Relaxed surfaces of Si2Cu4BeS7 (Cc)

Miller indices refer to the conventional cell with roughly a = 6.3 Å, b = 26.0 Å, c = 6.3 Å, beta = 107.5°. A slab's termination, or an adsorbate's site, needn't be the most stable one. Unless it was free, the lattice is the bulk crystal's, which may come from another functional.

A (010) slab with H added as an adsorbate (2 Be, 8 Cu, 1 H, 14 S and 4 Si atoms, net moment 0.8 μB), relaxed in r2SCAN with the first 14 atoms held:
29
Lattice="6.2108 0 0 -1.8865 5.9363 0 0 0 25.3645" pbc="T T F"
S 3.401 2.235 5.566
S -0.977 5.171 6.052
Cu 2.892 0.249 6.441
Si 4.857 3.192 6.718
S 0.291 2.201 7.609
Cu 2.573 3.004 7.566
Be 0.084 0.103 7.792
S 2.407 5.303 7.95
Cu 5.234 3.052 9.347
S -0.782 5.344 9.511
S 3.138 2.191 9.629
Si 3.171 0.067 9.687
Cu -0.02 0.067 11.384
S 2.159 5.299 11.467
S -0.037 2.349 11.436
Cu 2.112 3.033 11.499
Si -0.925 3.06 13.252
S -0.947 5.199 13.281
Cu 3.049 0.087 13.373
S 3.223 2.391 13.391
S 0.168 2.296 14.961
Be 2.184 3.037 15.166
S 2.195 5.174 15.211
Cu -1.831 5.912 15.264
Cu 5.029 3.27 16.487
Si 3.065 0.104 16.938
S 3.046 2.261 16.897
S -0.808 5.337 17.197
H 2.009 5.67 18.102

A (010) slab (2 Be, 8 Cu, 14 S and 4 Si atoms), relaxed in HSE06+D4 with the first 14 atoms held:
28
Lattice="6.2108 0 0 -1.8865 5.9363 0 0 0 25.3645" pbc="T T F"
S 3.401 2.235 5.566
S -0.977 5.171 6.052
Cu 2.892 0.249 6.441
Si 4.857 3.192 6.718
S 0.291 2.201 7.609
Cu 2.573 3.004 7.566
Be 0.084 0.103 7.792
S 2.407 5.303 7.95
Cu 5.234 3.052 9.347
S -0.782 5.344 9.511
S 3.138 2.191 9.629
Si 3.171 0.067 9.687
Cu -0.02 0.067 11.384
S 2.159 5.299 11.467
S -0.025 2.34 11.398
Cu 2.131 3.033 11.485
Si -0.886 3.048 13.164
S -0.921 5.155 13.244
Cu 3.075 0.092 13.441
S 3.273 2.389 13.36
S 0.249 2.338 14.868
Be 2.216 3.072 15.03
S 2.389 5.162 15.232
Cu 0.315 0.051 15.27
Si 2.676 0.219 16.155
Cu 5.052 3.186 16.404
S 3.023 2.202 16.769
S -0.692 5.23 17.257

A (010) slab with H added as an adsorbate (2 Be, 8 Cu, 1 H, 14 S and 4 Si atoms, net moment 1 μB), relaxed in HSE06+D4 with the first 14 atoms held:
29
Lattice="6.2108 0 0 -1.8865 5.9363 0 0 0 25.3645" pbc="T T F"
S 3.401 2.235 5.566
S -0.977 5.171 6.052
Cu 2.892 0.249 6.441
Si 4.857 3.192 6.718
S 0.291 2.201 7.609
Cu 2.573 3.004 7.566
Be 0.084 0.103 7.792
S 2.407 5.303 7.95
Cu 5.234 3.052 9.347
S -0.782 5.344 9.511
S 3.138 2.191 9.629
Si 3.171 0.067 9.687
Cu -0.02 0.067 11.384
S 2.159 5.299 11.467
S -0.034 2.361 11.428
Cu 2.129 3.027 11.505
Si -0.898 3.051 13.231
S -0.923 5.187 13.256
Cu 3.064 0.098 13.367
S 3.267 2.404 13.391
S 0.235 2.3 14.903
Be 2.229 3.033 15.128
S 2.242 5.151 15.183
Cu -1.77 5.908 15.223
Cu 5.094 3.225 16.473
S 3.074 2.241 16.844
Si 3.117 0.098 16.897
S -0.743 5.322 17.157
H 2.064 5.678 18.067
